Relaxed surfaces of Y2Ni3In5 (Cmc21)

Miller indices refer to the conventional cell with roughly a = 4.4 Å, b = 26.1 Å, c = 7.1 Å. A slab's termination, or an adsorbate's site, needn't be the most stable one. Unless it was free, the lattice is the bulk crystal's, which may come from another functional.

A (010) slab (10 In, 6 Ni and 4 Y atoms), relaxed in RPBE with the first 10 atoms held:
20
Lattice="4.4204 0 0 0 7.1826 0 0 0 27.2088" pbc="T T F"
Y 0 6.663 6.752
In 2.21 1.624 7.211
In 2.21 4.491 7.155
Ni 0 3.047 7.879
Ni 2.21 6.642 8.959
In 0 5.162 9.511
In 0 0.97 9.59
Y 2.21 3.08 10.431
In 2.21 6.974 11.715
Ni 0 1.802 12.118
In 0 4.52 12.488
In 2.21 2.409 13.622
Ni 2.21 5.201 13.855
Y 0 0.035 14.338
Y 0 3.668 15.613
Ni 2.21 1.608 16.173
In 2.21 6.106 16.445
In 0 0.931 17.527
Ni 0 5.257 17.757
In 2.21 3.562 18.089

A (010) slab with H added as an adsorbate (1 H, 20 In, 12 Ni and 8 Y atoms), relaxed in RPBE with the first 20 atoms held:
41
Lattice="4.4204 7.1826 0 -4.4204 7.1826 0 0 0 27.2088" pbc="T T F"
In -2.21 10.698 6.614
In 2.21 10.698 6.614
Ni 0 5.211 6.954
Ni 0 12.394 6.954
In 0 0.9 7.157
In 0 8.082 7.157
In -2.21 6.059 8.258
In 2.21 6.059 8.258
Ni -2.21 8.742 8.53
Ni 2.21 8.742 8.53
Y 0 3.631 9.094
Y 0 10.814 9.094
Y 0 0.01 10.329
Y 0 7.193 10.329
Ni -2.21 5.181 10.88
Ni 2.21 5.181 10.88
In -2.21 9.555 11.075
In 2.21 9.555 11.075
In 0 4.507 12.22
In 0 11.69 12.22
Ni -0.001 1.791 12.566
Ni 0.001 8.974 12.566
In -2.21 6.957 13.009
In 2.21 6.964 12.966
Y 2.21 10.22 14.235
Y -2.21 10.254 14.219
In -0.006 0.937 15.116
In 0.006 8.119 15.116
In 0.004 5.145 15.223
In -0.004 12.327 15.223
Ni 2.21 6.617 15.663
Ni -2.21 6.616 15.786
Ni -0.01 3.013 16.813
Ni 0.01 10.195 16.813
In -2.21 8.92 17.337
In -2.21 4.317 17.436
In 2.21 8.607 17.515
In 2.21 4.623 17.557
Y -4.078 6.641 18.121
Y -0.343 6.641 18.121
H -2.21 6.725 19.315

A (010) slab with H added as an adsorbate (1 H, 20 In, 12 Ni and 8 Y atoms), relaxed in RPBE with the first 20 atoms held:
41
Lattice="4.4204 7.1826 0 -4.4204 7.1826 0 0 0 27.2088" pbc="T T F"
In -2.21 10.698 6.614
In 2.21 10.698 6.614
Ni 0 5.211 6.954
Ni 0 12.394 6.954
In 0 0.9 7.157
In 0 8.082 7.157
In -2.21 6.059 8.258
In 2.21 6.059 8.258
Ni -2.21 8.742 8.53
Ni 2.21 8.742 8.53
Y 0 3.631 9.094
Y 0 10.814 9.094
Y 0 0.01 10.329
Y 0 7.193 10.329
Ni -2.21 5.181 10.88
Ni 2.21 5.181 10.88
In -2.21 9.555 11.075
In 2.21 9.555 11.075
In 0 4.507 12.22
In 0 11.69 12.22
Ni 0 1.806 12.533
Ni 0 8.972 12.535
In -2.214 6.966 12.962
In 2.214 6.966 12.961
Y -2.175 10.185 14.268
Y 2.174 10.186 14.266
In 0.001 8.03 15.044
In -0.002 0.952 15.056
In -0.002 5.013 15.249
In 0 12.34 15.157
Ni -2.217 6.611 15.735
Ni 2.215 6.607 15.732
Ni -0.005 10.197 16.685
Ni -0.004 2.875 16.977
In -2.268 4.456 17.538
In 2.264 4.455 17.537
In -2.078 8.745 17.478
In 2.077 8.75 17.471
Y -0.004 13.925 17.9
Y 0.001 6.529 17.959
H 0.041 1.857 18.207

A (010) slab with H added as an adsorbate (1 H, 20 In, 12 Ni and 8 Y atoms), relaxed in RPBE with the first 20 atoms held:
41
Lattice="4.4204 7.1826 0 -4.4204 7.1826 0 0 0 27.2088" pbc="T T F"
Y 0 6.663 6.752
Y 0 13.846 6.752
In -2.21 4.491 7.155
In 2.21 4.491 7.155
In -2.21 8.807 7.211
In 2.21 8.807 7.211
Ni 0 3.047 7.879
Ni 0 10.229 7.879
Ni -2.21 6.642 8.959
Ni 2.21 6.642 8.959
In 0 5.162 9.511
In 0 12.345 9.511
In 0 0.97 9.59
In 0 8.152 9.59
Y -2.21 10.263 10.431
Y 2.21 10.263 10.431
In -2.21 6.974 11.715
In 2.21 6.974 11.715
Ni 0 1.802 12.118
Ni 0 8.984 12.118
In 0 4.512 12.485
In 0 11.707 12.473
In -2.218 9.583 13.617
In 2.218 9.583 13.617
Ni -2.215 5.196 13.836
Ni 2.215 5.196 13.836
Y 0 7.213 14.298
Y 0 0.035 14.36
Y 0 3.624 15.637
Y 0 10.863 15.573
Ni -2.22 8.807 16.19
Ni 2.22 8.807 16.19
In -2.209 6.114 16.398
In 2.209 6.114 16.398
In 0 8.137 17.536
In 0 0.932 17.636
Ni 0 5.29 17.713
Ni 0 12.59 17.825
In -2.129 10.796 18.073
In 2.129 10.796 18.073
H 0 13.864 18.949

A (010) slab with H added as an adsorbate (1 H, 20 In, 12 Ni and 8 Y atoms), relaxed in RPBE with the first 20 atoms held:
41
Lattice="4.4204 7.1826 0 -4.4204 7.1826 0 0 0 27.2088" pbc="T T F"
Y 0 6.663 6.752
Y 0 13.846 6.752
In -2.21 4.491 7.155
In 2.21 4.491 7.155
In -2.21 8.807 7.211
In 2.21 8.807 7.211
Ni 0 3.047 7.879
Ni 0 10.229 7.879
Ni -2.21 6.642 8.959
Ni 2.21 6.642 8.959
In 0 5.162 9.511
In 0 12.345 9.511
In 0 0.97 9.59
In 0 8.152 9.59
Y -2.21 10.263 10.431
Y 2.21 10.263 10.431
In -2.21 6.974 11.715
In 2.21 6.974 11.715
Ni 0 1.802 12.118
Ni 0 8.984 12.118
In 0.007 4.511 12.476
In -0.007 11.694 12.476
In -2.21 9.547 13.615
In 2.21 9.626 13.633
Ni -2.21 5.214 13.823
Ni 2.21 5.195 13.861
Y 0.057 7.211 14.309
Y 4.363 7.211 14.309
Y 0.084 3.681 15.612
Y -0.084 10.863 15.612
Ni 2.21 8.789 16.181
Ni -2.21 8.873 16.237
In -2.21 6.157 16.345
In 2.21 6.063 16.512
In 0.002 0.973 17.525
In -0.002 8.155 17.525
Ni -0.076 5.357 17.695
Ni 0.076 12.54 17.695
In -2.21 3.615 18.027
In -2.21 10.714 18.254
H -2.21 10.634 20.009

A (010) slab (20 In, 12 Ni and 8 Y atoms), relaxed in RPBE with the first 20 atoms held:
40
Lattice="4.4204 7.1826 0 -4.4204 7.1826 0 0 0 27.2088" pbc="T T F"
In -2.21 10.698 6.614
In 2.21 10.698 6.614
Ni 0 5.211 6.954
Ni 0 12.394 6.954
In 0 0.9 7.157
In 0 8.082 7.157
In -2.21 6.059 8.258
In 2.21 6.059 8.258
Ni -2.21 8.742 8.53
Ni 2.21 8.742 8.53
Y 0 3.631 9.094
Y 0 10.814 9.094
Y 0 0.01 10.329
Y 0 7.193 10.329
Ni -2.21 5.181 10.88
Ni 2.21 5.181 10.88
In -2.21 9.555 11.075
In 2.21 9.555 11.075
In 0 4.507 12.22
In 0 11.69 12.22
Ni 0 1.794 12.559
Ni 0 8.977 12.559
In -2.21 6.961 12.977
In 2.21 6.96 12.978
Y -2.21 10.189 14.264
Y 2.21 10.195 14.264
In -0.001 0.906 15.087
In 0.001 8.089 15.087
In 0 5.108 15.179
In 0 12.29 15.179
Ni -2.21 6.595 15.748
Ni 2.21 6.594 15.748
Ni 0.001 2.984 16.784
Ni -0.001 10.167 16.784
In -2.21 4.434 17.535
In 2.21 4.436 17.532
In -2.21 8.753 17.51
In 2.21 8.751 17.503
Y -0.003 6.606 17.938
Y 0.003 13.789 17.938

A (010) slab with CO added as an adsorbate (1 C, 20 In, 12 Ni, 1 O and 8 Y atoms), relaxed in RPBE with the first 20 atoms held:
42
Lattice="4.4204 7.1826 0 -4.4204 7.1826 0 0 0 27.2088" pbc="T T F"
Y 0 6.663 6.752
Y 0 13.846 6.752
In -2.21 4.491 7.155
In 2.21 4.491 7.155
In -2.21 8.807 7.211
In 2.21 8.807 7.211
Ni 0 3.047 7.879
Ni 0 10.229 7.879
Ni -2.21 6.642 8.959
Ni 2.21 6.642 8.959
In 0 5.162 9.511
In 0 12.345 9.511
In 0 0.97 9.59
In 0 8.152 9.59
Y -2.21 10.263 10.431
Y 2.21 10.263 10.431
In -2.21 6.974 11.715
In 2.21 6.974 11.715
Ni 0 1.802 12.118
Ni 0 8.984 12.118
In 0 4.525 12.464
In 0 11.703 12.472
In -2.206 9.578 13.618
In 2.206 9.578 13.617
Ni -2.205 5.189 13.842
Ni 2.205 5.188 13.843
Y 0 0.022 14.329
Y 0.001 7.209 14.343
Y 0 3.687 15.562
Y 0 10.856 15.593
Ni -2.219 8.822 16.193
Ni 2.217 8.821 16.192
In -2.179 6.126 16.417
In 2.179 6.125 16.417
In -0.001 0.951 17.521
In 0 8.142 17.553
Ni 0 12.492 17.692
In -2.18 3.624 18.03
In 2.18 3.624 18.03
Ni -0.001 5.45 17.995
C 0.006 5.837 19.732
O 0.012 6.024 20.883

A (010) slab with CO added as an adsorbate (1 C, 20 In, 12 Ni, 1 O and 8 Y atoms), relaxed in RPBE with the first 20 atoms held:
42
Lattice="4.4204 7.1826 0 -4.4204 7.1826 0 0 0 27.2088" pbc="T T F"
In -2.21 10.698 6.614
In 2.21 10.698 6.614
Ni 0 5.211 6.954
Ni 0 12.394 6.954
In 0 0.9 7.157
In 0 8.082 7.157
In -2.21 6.059 8.258
In 2.21 6.059 8.258
Ni -2.21 8.742 8.53
Ni 2.21 8.742 8.53
Y 0 3.631 9.094
Y 0 10.814 9.094
Y 0 0.01 10.329
Y 0 7.193 10.329
Ni -2.21 5.181 10.88
Ni 2.21 5.181 10.88
In -2.21 9.555 11.075
In 2.21 9.555 11.075
In 0 4.507 12.22
In 0 11.69 12.22
Ni -0.003 1.782 12.568
Ni 0.006 8.966 12.568
In -2.207 6.969 12.966
In 2.215 6.959 12.98
Y -2.205 10.226 14.234
Y 2.212 10.218 14.241
In -0.001 0.933 15.121
In 0.016 8.113 15.121
In 0.022 5.134 15.208
In -0.006 12.321 15.206
Ni -2.204 6.604 15.651
Ni 2.221 6.617 15.707
Ni 0.019 3 16.836
Ni 0.019 10.204 16.83
In -2.187 4.434 17.396
In -2.185 8.785 17.353
In 2.207 4.495 17.523
In 2.202 8.724 17.503
Y -0.131 6.624 18.112
Y 0.066 13.818 18.102
C -2.089 6.639 19.4
O -3.113 6.647 20.094
